Relaxed structures: Fm-3m CaS(100) on I4/mmm SrO2(001)

4 cells of CaS(100) on 5 of SrO2(001), with [01-1] along [120]; the film is strained by −1.8% and −1.8% in the plane and +0.8% along its normal. The learned potential PET-MAD placed the film on the substrate, for up to three pairs of terminations. DFT then relaxed up to 6 Å on each side of the interface, with the rest of the substrate held and the rest of the film rigid, and the same atoms of each slab alone.

The interface (28 Ca, 60 O, 28 S and 30 Sr atoms), relaxed in r2SCAN+rVV10:
146
Lattice="3.5317 7.0633 0 -7.0633 3.5317 0 0 0 51.2" pbc="T T F"
O -3.536 3.525 6.603
O -0.004 3.525 6.603
O -3.536 7.056 6.603
O -0.004 7.056 6.603
O 3.528 7.056 6.603
Sr -1.77 1.759 7.401
Sr -5.301 5.291 7.401
Sr -1.77 5.291 7.401
Sr 1.762 5.291 7.401
Sr -1.77 8.822 7.401
O -3.535 3.525 8.111
O -0.003 3.525 8.111
O -3.535 7.057 8.111
O -0.003 7.057 8.111
O 3.528 7.057 8.111
O -1.775 1.771 9.955
O -5.307 5.303 9.955
O -1.775 5.303 9.955
O 1.756 5.303 9.955
O -1.775 8.835 9.955
Sr -3.536 3.532 10.706
Sr -0.005 3.532 10.706
Sr -3.536 7.064 10.706
Sr -0.005 7.064 10.706
Sr 3.527 7.064 10.706
O -1.766 1.766 11.446
O -5.298 5.298 11.446
O -1.766 5.298 11.446
O 1.766 5.298 11.446
O -1.766 8.829 11.446
O 0 0 13.268
O -3.532 3.532 13.268
O 0 3.532 13.268
O -3.532 7.063 13.268
O 0 7.063 13.268
Sr -1.766 1.766 14.017
Sr -5.298 5.298 14.017
Sr -1.766 5.298 14.017
Sr 1.766 5.298 14.017
Sr -1.766 8.829 14.017
O 0 0 14.766
O -3.532 3.532 14.766
O 0 3.532 14.766
O -3.532 7.063 14.766
O 0 7.063 14.766
O -1.766 1.766 16.589
O -5.298 5.298 16.589
O -1.766 5.298 16.589
O 1.766 5.298 16.589
O -1.766 8.829 16.589
Sr 0 0 17.338
Sr -3.532 3.532 17.338
Sr 0 3.532 17.338
Sr -3.532 7.063 17.338
Sr 0 7.063 17.338
O -1.766 1.766 18.087
O -5.298 5.298 18.087
O -1.766 5.298 18.087
O 1.766 5.298 18.087
O -1.766 8.829 18.087
O 0 0 19.909
O -3.532 3.532 19.909
O 0 3.532 19.909
O -3.532 7.063 19.909
O 0 7.063 19.909
Sr -1.754 1.753 20.639
Sr -5.305 5.281 20.657
Sr -1.754 5.306 20.656
Sr 1.754 5.31 20.655
Sr -1.764 8.832 20.666
O -3.484 3.502 21.391
O -0.002 3.517 21.396
O 3.507 7.05 21.401
O -3.564 7.084 21.387
O 0.025 7.091 21.401
O -5.275 5.207 23.164
O -1.747 5.384 23.157
O -1.785 8.852 23.218
O 1.678 5.304 23.297
O -1.704 1.747 23.369
Sr -3.565 7.051 23.826
Sr 0.019 3.52 23.938
Sr -3.483 3.555 23.88
Sr -0.029 7.113 24.059
Sr -3.524 10.537 24.076
O -5.268 5.277 24.671
O -1.776 5.311 24.664
O -1.756 8.833 24.722
O 1.722 5.276 24.803
O -1.695 1.792 24.87
Ca -1.159 1.784 27.348
S -2.018 4.409 27.435
Ca 0.694 5.291 27.424
S -5.531 6.207 27.432
S -0.243 7.908 27.382
S -3.733 9.749 27.382
Ca -4.664 3.548 27.519
Ca -2.86 7.06 27.545
S -1.117 1.77 30.256
S -4.643 3.533 30.289
Ca -1.985 4.41 30.269
S 0.661 5.305 30.266
Ca -5.542 6.189 30.268
S -2.877 7.074 30.296
Ca -0.216 7.944 30.262
Ca -3.766 9.734 30.263
Ca -1.109 1.772 33.126
Ca -4.64 3.538 33.126
S -1.992 4.421 33.126
Ca 0.657 5.304 33.126
S -5.523 6.187 33.126
Ca -2.875 7.069 33.126
S -0.226 7.952 33.126
S -3.758 9.718 33.126
S -1.109 1.772 35.991
S -4.64 3.538 35.991
Ca -1.992 4.421 35.991
S 0.657 5.304 35.991
Ca -5.523 6.187 35.991
S -2.875 7.069 35.991
Ca -0.226 7.952 35.991
Ca -3.758 9.718 35.991
Ca -1.109 1.772 38.857
Ca -4.64 3.538 38.857
S -1.992 4.421 38.857
Ca 0.657 5.304 38.857
S -5.523 6.187 38.857
Ca -2.875 7.069 38.857
S -0.226 7.952 38.857
S -3.758 9.718 38.857
S -1.106 1.774 41.696
S -4.638 3.54 41.696
Ca -1.987 4.423 41.727
S 0.66 5.306 41.696
Ca -5.518 6.189 41.727
S -2.872 7.072 41.696
Ca -0.221 7.955 41.727
Ca -3.753 9.721 41.727
Ca -1.106 1.772 44.508
Ca -4.638 3.538 44.508
Ca 0.659 5.304 44.508
Ca -2.872 7.07 44.508
S -1.99 4.422 44.593
S -5.521 6.188 44.593
S -0.224 7.953 44.593
S -3.755 9.719 44.593

The strained slab of Fm-3m CaS(100) alone (28 Ca and 28 S atoms), relaxed in r2SCAN+rVV10:
56
Lattice="3.5317 7.0633 0 -7.0633 3.5317 0 0 0 30.24" pbc="T T F"
S -1.981 4.423 6.517
S -5.512 6.189 6.517
S -0.215 7.955 6.518
S -3.746 9.721 6.518
Ca -1.098 1.775 6.612
Ca -4.629 3.541 6.612
Ca 0.668 5.306 6.612
Ca -2.863 7.072 6.612
S -1.098 1.775 9.408
S -4.629 3.54 9.408
Ca -1.98 4.423 9.386
S 0.668 5.306 9.408
Ca -5.512 6.189 9.387
S -2.863 7.072 9.408
Ca -0.215 7.955 9.386
Ca -3.746 9.721 9.386
Ca -1.097 1.774 12.253
Ca -4.629 3.54 12.253
S -1.98 4.423 12.253
Ca 0.668 5.306 12.253
S -5.512 6.189 12.253
Ca -2.863 7.072 12.253
S -0.215 7.955 12.253
S -3.746 9.72 12.253
S -1.097 1.774 15.118
S -4.629 3.54 15.118
Ca -1.98 4.423 15.118
S 0.668 5.306 15.118
Ca -5.512 6.189 15.118
S -2.863 7.072 15.118
Ca -0.215 7.955 15.118
Ca -3.746 9.72 15.118
Ca -1.097 1.774 17.983
Ca -4.629 3.54 17.983
S -1.98 4.423 17.983
Ca 0.668 5.306 17.983
S -5.512 6.189 17.983
Ca -2.863 7.072 17.983
S -0.215 7.955 17.983
S -3.746 9.72 17.983
S -1.095 1.776 20.823
S -4.626 3.542 20.823
S 0.671 5.308 20.823
S -2.861 7.074 20.823
Ca -1.975 4.425 20.854
Ca -5.507 6.191 20.854
Ca -0.209 7.957 20.854
Ca -3.741 9.723 20.854
Ca -1.095 1.774 23.635
Ca -4.627 3.54 23.635
Ca 0.671 5.306 23.635
Ca -2.861 7.072 23.635
S -1.978 4.424 23.72
S -5.51 6.19 23.72
S -0.212 7.955 23.72
S -3.744 9.721 23.72
